Relaxed structures: TlGe3SbTe5

In TlGe3SbTe5, one Te atom in 15 (site 3 of 5) was replaced by Se, I or Bi. All runs used one cell of 30 atoms, in which the atoms and the lattice relaxed.

Se substituting for Te (site 3 of 5) in TlGe3SbTe5 (Cm), 1 in 15, relaxed in r2SCAN (our DFT code):
30
Lattice="-6.3997 -3.6947 -0.0021 -0.0003 -7.3889 -0.0007 2.1383 1.2333 19.0141" pbc="T T T"
Tl -4.263 -7.392 0.08
Tl -2.133 -3.691 0.081
Tl 0.004 0.002 0.08
Te -2.131 -6.154 2.296
Te -4.266 -2.463 2.306
Te 0.004 -2.463 2.297
Sb -4.264 -4.925 4.182
Sb 0.003 -4.925 4.183
Sb -2.132 -1.231 4.194
Te -4.272 -7.385 5.958
Te -2.132 -3.701 5.959
Te 0.01 0.006 5.959
Ge -2.131 -6.29 8.03
Ge -4.148 -2.395 8.032
Ge -0.113 -2.395 8.031
Se -2.129 -1.229 9.309
Te -4.264 -4.926 9.433
Te 0.001 -4.924 9.434
Ge -4.302 -7.367 11.519
Ge -2.131 -3.737 11.52
Ge 0.037 0.02 11.52
Te -2.131 -6.138 12.957
Te -4.281 -2.472 12.957
Te 0.019 -2.471 12.957
Ge -4.264 -4.925 15.07
Ge 0.003 -4.926 15.071
Ge -2.133 -1.232 15.122
Te -4.266 -7.387 16.519
Te -2.131 -3.696 16.52
Te 0.003 0.001 16.512

Se substituting for Te (site 3 of 5) in TlGe3SbTe5 (Cm), 1 in 15, relaxed in PBEsol (our DFT code):
30
Lattice="-6.3418 -3.6614 -0.0041 -0.0003 -7.3222 -0.002 2.1231 1.2257 18.237" pbc="T T T"
Te -2.112 -6.105 2.165
Te -4.22 -2.436 2.17
Te -0.001 -2.437 2.167
Sb -4.223 -4.879 3.996
Sb 0.005 -4.878 3.998
Sb -2.109 -1.218 4.022
Te -4.248 -7.309 5.824
Te -2.112 -3.685 5.826
Te 0.025 0.014 5.827
Ge -2.109 -6.229 7.7
Ge -4.109 -2.372 7.703
Ge -0.107 -2.373 7.701
Te -4.225 -4.882 9.134
Te 0.001 -4.879 9.137
Se -2.11 -1.218 9.08
Ge -4.231 -7.314 10.994
Ge -2.108 -3.667 10.997
Ge 0.011 0.007 10.996
Te -2.111 -6.076 12.487
Te -4.247 -2.452 12.488
Te 0.024 -2.451 12.489
Ge -4.222 -4.876 14.379
Ge 0.008 -4.879 14.382
Ge -2.107 -1.216 14.422
Te -4.225 -7.319 15.876
Te -2.11 -3.66 15.878
Te 0.004 0.002 15.875
Tl -2.103 -6.095 18.162
Tl -4.211 -2.431 18.162
Tl 0.012 -2.436 18.165

Se substituting for Te (site 3 of 5) in TlGe3SbTe5 (Cm), 1 in 15, relaxed in LDA (CP2K):
30
Lattice="-6.3197 -3.6488 -0.0053 0 -7.2975 -0.0026 2.1184 1.223 18.162" pbc="T T T"
Te -2.105 -6.082 2.115
Te -4.208 -2.43 2.121
Te 0 -2.431 2.117
Sb -4.207 -4.862 3.96
Sb 0.006 -4.862 3.962
Sb -2.101 -1.214 3.985
Te -4.231 -7.286 5.777
Te -2.105 -3.67 5.78
Te 0.021 0.012 5.781
Ge -2.099 -6.213 7.667
Ge -4.087 -2.359 7.671
Ge -0.111 -2.36 7.67
Se -2.102 -1.213 9.031
Te -4.21 -4.864 9.079
Te 0.002 -4.862 9.082
Ge -4.21 -7.29 10.958
Ge -2.097 -3.65 10.96
Ge 0.011 0.006 10.961
Te -2.102 -6.055 12.431
Te -4.229 -2.442 12.432
Te 0.025 -2.442 12.434
Ge -4.204 -4.858 14.356
Ge 0.011 -4.861 14.359
Ge -2.097 -1.211 14.399
Te -4.208 -7.294 15.836
Te -2.1 -3.646 15.838
Te 0.007 0.004 15.834
Tl -2.092 -6.073 18.114
Tl -4.194 -2.422 18.112
Tl 0.014 -2.424 18.116

I substituting for Te (site 3 of 5) in TlGe3SbTe5 (Cm), 1 in 15, relaxed in r2SCAN (our DFT code):
30
Lattice="-6.4375 -3.7167 0.0576 -0.0346 -7.3736 0.0288 2.0206 1.1667 19.2355" pbc="T T T"
Te -2.209 -6.174 2.391
Te -4.342 -2.507 2.431
Te -0.048 -2.482 2.362
Sb -2.2 -1.27 4.046
Sb -4.346 -4.968 4.336
Sb -0.073 -4.936 4.307
Te -4.37 -7.428 6.149
Te -2.215 -3.727 6.12
Te -0.059 -0.034 6.091
Ge -2.222 -5.954 7.992
Ge -4.562 -2.634 8.009
Ge 0.136 -2.604 7.963
Te -4.366 -4.974 9.606
Te -0.087 -4.951 9.577
I -2.209 -1.275 9.596
Ge -0.026 -0.015 11.733
Ge -4.419 -7.411 11.8
Ge -2.225 -3.778 11.771
Te -2.237 -6.201 13.228
Te -4.349 -2.511 13.232
Te -0.086 -2.493 13.199
Ge -4.378 -4.983 15.331
Ge -0.102 -4.957 15.302
Ge -2.228 -1.286 15.335
Te -0.069 -0.04 16.745
Te -4.397 -7.435 16.801
Te -2.234 -3.747 16.772
Tl -0.152 -2.517 19.249
Tl 2.003 1.157 19.212
Tl -2.29 -6.247 19.277

I substituting for Te (site 3 of 5) in TlGe3SbTe5 (Cm), 1 in 15, relaxed in PBEsol (our DFT code):
30
Lattice="-6.3629 -3.6736 0.0543 -0.0382 -7.2812 0.0271 2.0001 1.1551 18.6088" pbc="T T T"
Te -0.024 -2.452 2.228
Te -2.173 -6.076 2.255
Te -4.291 -2.477 2.276
Sb -2.164 -1.249 3.954
Sb -4.291 -4.903 4.132
Sb -0.067 -4.872 4.105
Te -4.297 -7.344 6.008
Te -2.184 -3.656 5.981
Te -0.073 -0.042 5.952
Ge -2.199 -5.938 7.743
Ge 0.083 -2.542 7.715
Ge -4.45 -2.569 7.752
Te -4.316 -4.913 9.405
Te -0.088 -4.889 9.378
I -2.184 -1.261 9.367
Ge -0.004 -0.002 11.318
Ge -4.399 -7.308 11.379
Ge -2.204 -3.762 11.352
Te -0.097 -2.461 12.835
Te -2.218 -6.134 12.862
Te -4.3 -2.482 12.867
Ge -0.11 -4.898 14.739
Ge -4.336 -4.927 14.766
Ge -2.206 -1.273 14.789
Te -0.076 -0.044 16.229
Te -4.357 -7.348 16.294
Te -2.217 -3.706 16.267
Tl -2.256 -6.164 18.549
Tl -4.373 -2.524 18.548
Tl -0.142 -2.479 18.522

I substituting for Te (site 3 of 5) in TlGe3SbTe5 (Cm), 1 in 15, relaxed in LDA (CP2K):
30
Lattice="-6.3457 -3.6637 0.0549 -0.0371 -7.2633 0.0275 1.9927 1.1505 18.4849" pbc="T T T"
Te -2.167 -6.062 2.199
Te -4.279 -2.47 2.223
Te -0.025 -2.445 2.172
Sb -2.158 -1.246 3.899
Sb -4.279 -4.89 4.087
Sb -0.066 -4.86 4.059
Te -2.177 -3.649 5.929
Te -0.071 -0.041 5.899
Te -4.286 -7.324 5.956
Ge -2.195 -5.922 7.684
Ge -4.441 -2.564 7.699
Ge 0.083 -2.54 7.656
Te -4.306 -4.901 9.328
Te -0.088 -4.878 9.301
I -2.18 -1.258 9.302
Ge -4.382 -7.295 11.311
Ge -2.2 -3.747 11.284
Ge -0.012 -0.007 11.25
Te -2.211 -6.115 12.779
Te -4.291 -2.477 12.783
Te -0.092 -2.457 12.752
Ge -4.325 -4.917 14.703
Ge -0.112 -4.887 14.676
Ge -2.203 -1.272 14.724
Te -4.344 -7.33 16.218
Te -2.211 -3.697 16.191
Te -0.077 -0.044 16.152
Tl -2.251 -6.153 18.446
Tl -0.145 -2.472 18.418
Tl 1.979 1.143 18.389

Bi substituting for Te (site 3 of 5) in TlGe3SbTe5 (Cm), 1 in 15, relaxed in r2SCAN (our DFT code):
30
Lattice="-6.4167 -3.7042 -0.0132 -0.022 -7.3703 -0.0076 2.1655 1.2534 19.2157" pbc="T T T"
Tl -4.278 -7.377 0.101
Tl -2.134 -3.682 0.108
Tl 0.004 0.002 0.115
Te -2.145 -6.136 2.26
Te -4.276 -2.469 2.26
Te 0.009 -2.458 2.267
Sb -4.282 -4.922 4.165
Sb -0.009 -4.913 4.172
Sb -2.135 -1.232 4.193
Te -4.298 -7.388 5.929
Te -2.152 -3.697 5.936
Te -0.009 -0.007 5.939
Ge -4.285 -9.827 8.062
Ge -2.15 -6.139 8.084
Ge -0.002 -2.451 8.091
Te -4.287 -4.924 9.455
Te -0.016 -4.912 9.462
Bi -2.167 -8.605 9.555
Ge -4.208 -7.381 11.694
Ge -0.036 -7.375 11.697
Ge -2.106 -3.614 11.701
Te -2.134 -6.134 13.128
Te -4.26 -2.457 13.128
Te 0.012 -2.444 13.135
Ge -4.256 -4.904 15.283
Ge 0.017 -4.895 15.289
Ge -2.116 -1.219 15.256
Te -4.276 -7.372 16.698
Te -2.13 -3.679 16.705
Te 0.014 0.01 16.705

Bi substituting for Te (site 3 of 5) in TlGe3SbTe5 (Cm), 1 in 15, relaxed in PBEsol (our DFT code):
30
Lattice="-6.352 -3.6686 -0.0156 -0.0001 -7.3369 -0.0082 2.1516 1.2439 18.2179" pbc="T T T"
Te -2.107 -6.107 2.089
Te -4.221 -2.438 2.089
Te 0.012 -2.44 2.097
Sb -4.224 -4.884 3.93
Sb 0.012 -4.886 3.937
Sb -2.109 -1.218 3.972
Te -4.224 -7.328 5.742
Te -2.105 -3.663 5.75
Te 0.012 0.007 5.759
Ge -2.1 -6.105 7.641
Ge -4.222 -2.437 7.634
Ge 0.016 -2.434 7.65
Te -4.221 -4.878 9.117
Te 0.017 -4.885 9.125
Bi -2.106 -1.215 9.162
Ge -4.177 -7.347 11.021
Ge -2.097 -3.612 11.029
Ge -0.013 -0.008 11.036
Te -2.098 -6.104 12.525
Te -4.217 -2.434 12.526
Te 0.018 -2.432 12.534
Ge -4.208 -4.876 14.408
Ge 0.025 -4.875 14.415
Ge -2.088 -1.204 14.374
Te -4.21 -7.323 15.88
Te -2.094 -3.651 15.888
Te 0.02 0.013 15.894
Tl -2.08 -6.093 18.137
Tl -4.203 -2.426 18.142
Tl 0.037 -2.423 18.146

Bi substituting for Te (site 3 of 5) in TlGe3SbTe5 (Cm), 1 in 15, relaxed in LDA (CP2K):
30
Lattice="-6.3323 -3.656 -0.011 -0.0011 -7.3101 -0.0056 2.1349 1.233 18.1441" pbc="T T T"
Te -2.103 -6.086 2.039
Te -4.208 -2.43 2.039
Te 0.009 -2.432 2.045
Sb -4.216 -4.868 3.898
Sb 0.007 -4.872 3.903
Sb -2.107 -1.216 3.936
Te -4.214 -7.302 5.698
Te -2.099 -3.652 5.703
Te 0.013 0.007 5.71
Ge -4.208 -9.738 7.605
Ge -2.101 -6.095 7.619
Ge 0.002 -2.425 7.625
Bi -2.102 -8.522 9.104
Te -4.21 -4.863 9.069
Te 0.014 -4.868 9.074
Ge -4.17 -7.329 10.996
Ge -2.101 -3.6 11.001
Ge -0.025 -0.014 11.008
Te -2.097 -6.084 12.479
Te -4.209 -2.43 12.48
Te 0.013 -2.428 12.485
Ge -4.206 -4.865 14.394
Ge 0.015 -4.864 14.4
Ge -2.091 -1.207 14.357
Te -4.204 -7.302 15.85
Te -2.094 -3.644 15.856
Te 0.015 0.009 15.859
Tl -2.085 -6.076 18.091
Tl -4.199 -2.424 18.093
Tl 0.027 -2.422 18.096
